Relaxed surfaces of InNbO3 (Fd-3m)

Miller indices refer to the conventional cell with roughly a = 10.6 Å. A slab's termination, or an adsorbate's site, needn't be the most stable one. Unless it was free, the lattice is the bulk crystal's, which may come from another functional.

A (210) slab (20 In, 20 Nb and 60 O atoms), relaxed in r2SCAN with the first 38 atoms held:
100
Lattice="10.5775 0 0 -5.2888 11.826 0 0 0 26.606" pbc="T T F"
O 6.611 8.267 11.228
Nb 0 0 11.529
In 5.289 0 11.529
O 1.322 4.429 11.541
In -2.644 5.913 11.529
Nb 2.644 5.913 11.529
O 3.967 7.397 11.517
O -1.322 3.56 11.831
O -1.97 10.052 12.12
O 4.615 10.052 12.12
O 3.967 4.719 12.41
O 9.255 0.881 12.723
In 2.644 2.365 12.712
Nb 7.933 2.365 12.712
O 6.611 3.849 12.7
In 0 8.278 12.712
Nb 5.289 8.278 12.712
O 1.322 0.012 13.013
O 1.97 6.504 13.303
O 5.963 6.504 13.303
O 6.611 1.171 13.593
O 3.967 0.302 13.883
In 0 4.73 13.894
Nb 5.289 4.73 13.894
O -3.967 9.159 13.906
Nb -2.644 10.643 13.894
In 2.644 10.643 13.894
O 3.967 8.29 14.196
O 4.615 2.957 14.486
O 8.607 2.957 14.486
O -1.322 9.449 14.775
In 0 1.183 15.077
Nb 5.289 1.183 15.077
O 3.967 5.612 15.089
In -2.644 7.096 15.077
Nb 2.644 7.096 15.077
O 1.322 8.58 15.065
O 6.611 4.742 15.378
In 8.766 3.357 6.972
O 3.535 4.05 7.026
O 7.57 1.597 7.59
O 1.244 5.987 7.593
O -1.538 6.845 7.559
In 6.824 6.905 7.651
In 5.665 10.695 8.065
Nb 2.489 4.688 8.236
O 0.786 8.593 8.164
O -3.493 8.918 8.615
Nb -0.132 6.838 8.656
O 1.351 3.335 8.881
O 1.45 11.349 9.094
O 9.269 2.642 9.224
Nb 7.993 1.08 9.268
O -1.359 10.687 9.334
Nb 0.34 9.876 9.407
In 2.819 1.091 9.523
In 3.407 8.4 9.563
O -0.584 5.3 9.722
O 3.571 5.152 9.765
O 4.157 11.782 9.851
O -1.095 8.203 9.996
In 5.573 4.177 10.25
O 1.634 6.924 10.27
Nb -2.717 9.359 10.268
O -3.861 11.023 10.289
Nb -0.017 3.514 10.365
O 7.198 1.772 10.862
O 0.692 1.762 10.983
O 0.93 9.693 11.201
O 0.671 11.235 15.623
O -3.41 11.172 15.701
O 1.568 5.978 16.211
O 6.692 1.939 16.288
Nb 7.906 3.675 16.334
Nb -0.058 9.443 16.264
O -1.296 4.999 16.436
In 5.536 8.808 16.377
O 4.151 1.221 16.749
O 3.504 7.83 16.844
O -0.551 7.7 16.875
In 2.662 11.805 16.919
In 3.194 4.498 17.057
O 1.406 1.618 17.204
Nb 2.71 0.096 17.27
O 9.145 2.305 17.263
O -1.365 10.325 17.381
O 1.342 9.724 17.737
Nb -0.131 6.02 17.854
O 7.063 4.052 17.99
Nb 0.126 2.5 18.323
O 0.697 4.308 18.352
Nb 2.441 8.313 18.378
In 5.794 2.233 18.55
In 6.856 6.109 18.846
O 1.265 6.924 18.896
O -1.506 6.077 18.987
O -3.003 11.548 18.981
O 3.501 8.865 19.616
In -1.928 9.728 19.676
O -0.084 1.809 19.879

A (210) slab (20 In, 20 Nb and 60 O atoms), relaxed in r2SCAN with the first 40 atoms held:
100
Lattice="10.5775 0 0 -5.2888 11.826 0 0 0 28.0784" pbc="T T F"
O 6.611 2.064 11.831
In 2.644 3.548 11.819
Nb 7.933 3.548 11.819
O -1.322 5.032 11.807
Nb 0 9.461 11.819
In 5.289 9.461 11.819
O 3.967 1.194 12.12
O -0.674 7.687 12.41
O 3.319 7.687 12.41
O 9.255 2.354 12.7
Nb 2.644 0 13.002
In 7.933 0 13.002
O 1.322 1.484 12.99
Nb 0 5.913 13.002
In 5.289 5.913 13.002
O -1.322 10.342 13.013
O 1.322 9.473 13.303
O 0.674 4.139 13.593
O 7.259 4.139 13.593
O -3.967 10.632 13.883
Nb 0 2.365 14.184
In 5.289 2.365 14.184
O 1.322 6.794 14.196
In -2.644 8.278 14.184
Nb 2.644 8.278 14.184
O 3.967 9.762 14.172
O -1.322 5.925 14.486
O 3.319 0.591 14.775
O 9.903 0.591 14.775
O 3.967 7.084 15.065
O -1.322 3.246 15.378
In 2.644 4.73 15.367
Nb 7.933 4.73 15.367
O 6.611 6.215 15.355
In 0 10.643 15.367
Nb 5.289 10.643 15.367
O 1.322 2.377 15.668
O 1.97 8.87 15.958
O 5.963 8.87 15.958
O 6.611 3.536 16.248
In 7.47 0.846 7.168
In 1.521 5.499 7.186
O 8.474 2.824 7.291
O 6.165 4.485 8.03
O 3.321 4.55 8.116
In 0.865 8.985 8.39
O -3.413 10.274 8.373
Nb 7.935 3.861 8.664
O -1.724 5.418 8.735
O 2.062 7.035 8.832
O 6.543 1.624 9.135
Nb 4.72 4.571 9.213
O 3.996 0.385 9.303
Nb -2.364 10.719 9.669
O 8.83 2.873 10.149
O 4.417 3.027 10.22
O -1.153 9.303 10.185
O 4.197 6.094 10.315
In -2.556 6.683 10.432
Nb 5.376 1.211 10.5
O 6.816 4.528 10.581
In 9.971 1.076 10.714
Nb 2.491 7.049 10.653
O 1.491 8.725 10.695
O -3.386 11.108 11.231
O 0.567 11.258 11.17
O 1.336 5.852 11.444
In 7.776 0.662 16.489
Nb 5.231 7.038 16.53
In 0.792 6.935 16.635
O -3.857 11.344 16.555
Nb 2.515 1.299 16.735
O 3.962 10.7 16.929
O 3.837 2.759 16.981
In -2.606 9.341 17.071
O -2.119 5.103 17.21
O 4.811 5.34 17.301
In -1.044 3.125 17.699
Nb 5.501 3.47 17.693
O 3.994 7.906 17.726
O 3.856 0.113 17.752
O 6.825 7.338 17.841
Nb 2.881 9.447 18.058
O 1.531 1.54 18.246
O 1.503 10.979 18.171
O 5.983 1.768 18.379
O 1.347 8.176 18.646
In -4.446 11.38 18.984
Nb -0.074 11.651 19.022
O 6.594 4.303 19.1
Nb 7.461 6.095 19.069
O -1.342 6.716 19.527
O -0.752 9.915 19.633
O 3.599 9.703 19.653
Nb -0.089 8.148 19.896
O 6.534 6.722 20.446
O 5.348 0.64 20.618
In 4.261 7.478 20.636
In 7.024 2.162 20.662
O 0.576 7.979 21.466
